Relaxed structures: HgIn4Sb4Se

A uniaxial stress strained HgIn4Sb4Se along [11-20]. Positive strain is tensile. Indices refer to the conventional cell of the ordered crystal (R3m). The atoms and the rest of the lattice relaxed, so that the only stress is the imposed one.

HgIn4Sb4Se (R3m), -0.8% uniaxial strain along [11-20], relaxed in r2SCAN (VASP):
{"group": "Cm", "cell": {"a": 8.011, "b": 4.574, "c": 18.841, "beta": 98.38}, "sites": [["Hg", "2a", 0.0004, 0, 0.9983], ["In", "2a", 0.1021, 0.5, 0.8069], ["In", "2a", 0.201, 0, 0.6044], ["In", "2a", 0.2993, 0.5, 0.4004], ["In", "2a", 0.3973, 0, 0.1962], ["Sb", "2a", 0.0481, 0, 0.1457], ["Sb", "2a", 0.2529, 0, 0.7565], ["Sb", "2a", 0.3513, 0.5, 0.5526], ["Sb", "2a", 0.4497, 0, 0.3487], ["Se", "2a", 0.1502, 0.5, 0.9473]]}

HgIn4Sb4Se (R3m), -0.8% uniaxial strain along [11-20], relaxed in PBEsol (VASP):
{"group": "Cm", "cell": {"a": 7.965, "b": 4.545, "c": 18.723, "beta": 98.39}, "sites": [["Hg", "2a", 0.4996, 0.5, 0.9969], ["In", "2a", 0.1021, 0.5, 0.8076], ["In", "2a", 0.2011, 0, 0.6046], ["In", "2a", 0.2992, 0.5, 0.4003], ["In", "2a", 0.3972, 0, 0.1959], ["Sb", "2a", 0.0481, 0, 0.145], ["Sb", "2a", 0.253, 0, 0.7569], ["Sb", "2a", 0.3516, 0.5, 0.5527], ["Sb", "2a", 0.4498, 0, 0.3485], ["Se", "2a", 0.1507, 0.5, 0.9487]]}

HgIn4Sb4Se (R3m), -0.8% uniaxial strain along [11-20], relaxed in SOGGA (VASP):
{"group": "Cm", "cell": {"a": 7.932, "b": 4.527, "c": 18.651, "beta": 98.38}, "sites": [["Hg", "2a", 0.4996, 0.5, 0.9966], ["In", "2a", 0.1023, 0.5, 0.8078], ["In", "2a", 0.2011, 0, 0.6047], ["In", "2a", 0.299, 0.5, 0.4003], ["In", "2a", 0.397, 0, 0.1958], ["Sb", "2a", 0.0479, 0, 0.1447], ["Sb", "2a", 0.2532, 0, 0.757], ["Sb", "2a", 0.3516, 0.5, 0.5527], ["Sb", "2a", 0.4497, 0, 0.3484], ["Se", "2a", 0.151, 0.5, 0.9491]]}

HgIn4Sb4Se (R3m), +0.8% uniaxial strain along [11-20], relaxed in r2SCAN (VASP):
{"group": "Cm", "cell": {"a": 7.96, "b": 4.648, "c": 18.762, "beta": 97.88}, "sites": [["Hg", "2a", 0.4983, 0.5, 0.9981], ["In", "2a", 0.1025, 0.5, 0.8067], ["In", "2a", 0.2019, 0, 0.6042], ["In", "2a", 0.3008, 0.5, 0.4001], ["In", "2a", 0.4, 0, 0.1959], ["Sb", "2a", 0.0491, 0, 0.1459], ["Sb", "2a", 0.2516, 0, 0.7569], ["Sb", "2a", 0.3506, 0.5, 0.5529], ["Sb", "2a", 0.4495, 0, 0.3489], ["Se", "2a", 0.1481, 0.5, 0.9475]]}

HgIn4Sb4Se (R3m), +0.8% uniaxial strain along [11-20], relaxed in PBEsol (VASP):
{"group": "Cm", "cell": {"a": 7.907, "b": 4.619, "c": 18.647, "beta": 97.88}, "sites": [["Hg", "2a", 0.4983, 0.5, 0.9966], ["In", "2a", 0.1028, 0.5, 0.8074], ["In", "2a", 0.202, 0, 0.6044], ["In", "2a", 0.3008, 0.5, 0.4001], ["In", "2a", 0.4001, 0, 0.1956], ["Sb", "2a", 0.0488, 0, 0.1452], ["Sb", "2a", 0.2516, 0, 0.7572], ["Sb", "2a", 0.3503, 0.5, 0.553], ["Sb", "2a", 0.4491, 0, 0.3487], ["Se", "2a", 0.1487, 0.5, 0.949]]}

HgIn4Sb4Se (R3m), +0.8% uniaxial strain along [11-20], relaxed in SOGGA (VASP):
{"group": "Cm", "cell": {"a": 7.873, "b": 4.6, "c": 18.571, "beta": 97.84}, "sites": [["Hg", "2a", 0.0019, 0, 0.0037], ["In", "2a", 0.0999, 0.5, 0.8045], ["In", "2a", 0.199, 0, 0.5999], ["In", "2a", 0.298, 0.5, 0.3955], ["In", "2a", 0.3974, 0, 0.1924], ["Sb", "2a", 0.0507, 0.5, 0.6514], ["Sb", "2a", 0.1496, 0, 0.447], ["Sb", "2a", 0.2486, 0.5, 0.2427], ["Sb", "2a", 0.4513, 0.5, 0.8551], ["Se", "2a", 0.3514, 0, 0.0507]]}

HgIn4Sb4Se (R3m), +1.6% uniaxial strain along [11-20], relaxed in r2SCAN (VASP):
{"group": "Cm", "cell": {"a": 7.937, "b": 4.685, "c": 18.721, "beta": 97.62}, "sites": [["Hg", "2a", 0.0026, 0, 0.0021], ["In", "2a", 0.099, 0.5, 0.8042], ["In", "2a", 0.1986, 0, 0.6], ["In", "2a", 0.2977, 0.5, 0.3959], ["In", "2a", 0.3972, 0, 0.1934], ["Sb", "2a", 0.0506, 0.5, 0.6509], ["Sb", "2a", 0.1497, 0, 0.447], ["Sb", "2a", 0.2488, 0.5, 0.243], ["Sb", "2a", 0.4506, 0.5, 0.8539], ["Se", "2a", 0.3527, 0, 0.0523]]}

HgIn4Sb4Se (R3m), +1.6% uniaxial strain along [11-20], relaxed in PBEsol (VASP):
{"group": "Cm", "cell": {"a": 7.883, "b": 4.655, "c": 18.604, "beta": 97.6}, "sites": [["Hg", "2a", 0.4975, 0.5, 0.9965], ["In", "2a", 0.1029, 0.5, 0.8073], ["In", "2a", 0.2023, 0, 0.6043], ["In", "2a", 0.3016, 0.5, 0.3999], ["In", "2a", 0.4011, 0, 0.1954], ["Sb", "2a", 0.0491, 0, 0.1453], ["Sb", "2a", 0.251, 0, 0.7574], ["Sb", "2a", 0.3499, 0.5, 0.5531], ["Sb", "2a", 0.4492, 0, 0.3488], ["Se", "2a", 0.1477, 0.5, 0.9491]]}

HgIn4Sb4Se (R3m), +1.6% uniaxial strain along [11-20], relaxed in SOGGA (VASP):
{"group": "Cm", "cell": {"a": 7.848, "b": 4.636, "c": 18.529, "beta": 97.57}, "sites": [["Hg", "2a", 0.0027, 0, 0.0039], ["In", "2a", 0.0988, 0.5, 0.8047], ["In", "2a", 0.1981, 0, 0.6], ["In", "2a", 0.2976, 0.5, 0.3956], ["In", "2a", 0.3973, 0, 0.1925], ["Sb", "2a", 0.0505, 0.5, 0.6512], ["Sb", "2a", 0.15, 0, 0.4469], ["Sb", "2a", 0.2492, 0.5, 0.2425], ["Sb", "2a", 0.451, 0.5, 0.8549], ["Se", "2a", 0.3524, 0, 0.0506]]}

HgIn4Sb4Se (R3m), +1.6% uniaxial strain along [11-20], other dimensions held, relaxed in r2SCAN (VASP):
{"group": "Cm", "cell": {"a": 7.986, "b": 4.685, "c": 18.8, "beta": 98.14}, "sites": [["Hg", "2a", 0.0019, 0, 0.0019], ["In", "2a", 0.0996, 0.5, 0.8042], ["In", "2a", 0.1989, 0, 0.6], ["In", "2a", 0.2977, 0.5, 0.396], ["In", "2a", 0.3969, 0, 0.1934], ["Sb", "2a", 0.0509, 0.5, 0.6509], ["Sb", "2a", 0.1497, 0, 0.447], ["Sb", "2a", 0.2485, 0.5, 0.243], ["Sb", "2a", 0.4512, 0.5, 0.8539], ["Se", "2a", 0.3523, 0, 0.0525]]}

HgIn4Sb4Se (R3m), +1.6% uniaxial strain along [11-20], other dimensions held, relaxed in PBEsol (VASP):
{"group": "Cm", "cell": {"a": 7.936, "b": 4.655, "c": 18.685, "beta": 98.14}, "sites": [["Hg", "2a", 0.0016, 0, 0.0033], ["In", "2a", 0.0995, 0.5, 0.8046], ["In", "2a", 0.1988, 0, 0.6001], ["In", "2a", 0.2978, 0.5, 0.3957], ["In", "2a", 0.3968, 0, 0.1927], ["Sb", "2a", 0.0512, 0.5, 0.6512], ["Sb", "2a", 0.1502, 0, 0.4469], ["Sb", "2a", 0.2487, 0.5, 0.2426], ["Sb", "2a", 0.4515, 0.5, 0.8546], ["Se", "2a", 0.3517, 0, 0.051]]}

HgIn4Sb4Se (R3m), +1.6% uniaxial strain along [11-20], other dimensions held, relaxed in SOGGA (VASP):
{"group": "Cm", "cell": {"a": 7.904, "b": 4.636, "c": 18.61, "beta": 98.14}, "sites": [["Hg", "2a", 0.0019, 0, 0.0037], ["In", "2a", 0.0993, 0.5, 0.8046], ["In", "2a", 0.1986, 0, 0.6001], ["In", "2a", 0.2976, 0.5, 0.3957], ["In", "2a", 0.3969, 0, 0.1926], ["Sb", "2a", 0.0511, 0.5, 0.6512], ["Sb", "2a", 0.15, 0, 0.4469], ["Sb", "2a", 0.2489, 0.5, 0.2426], ["Sb", "2a", 0.4514, 0.5, 0.8548], ["Se", "2a", 0.3518, 0, 0.0507]]}
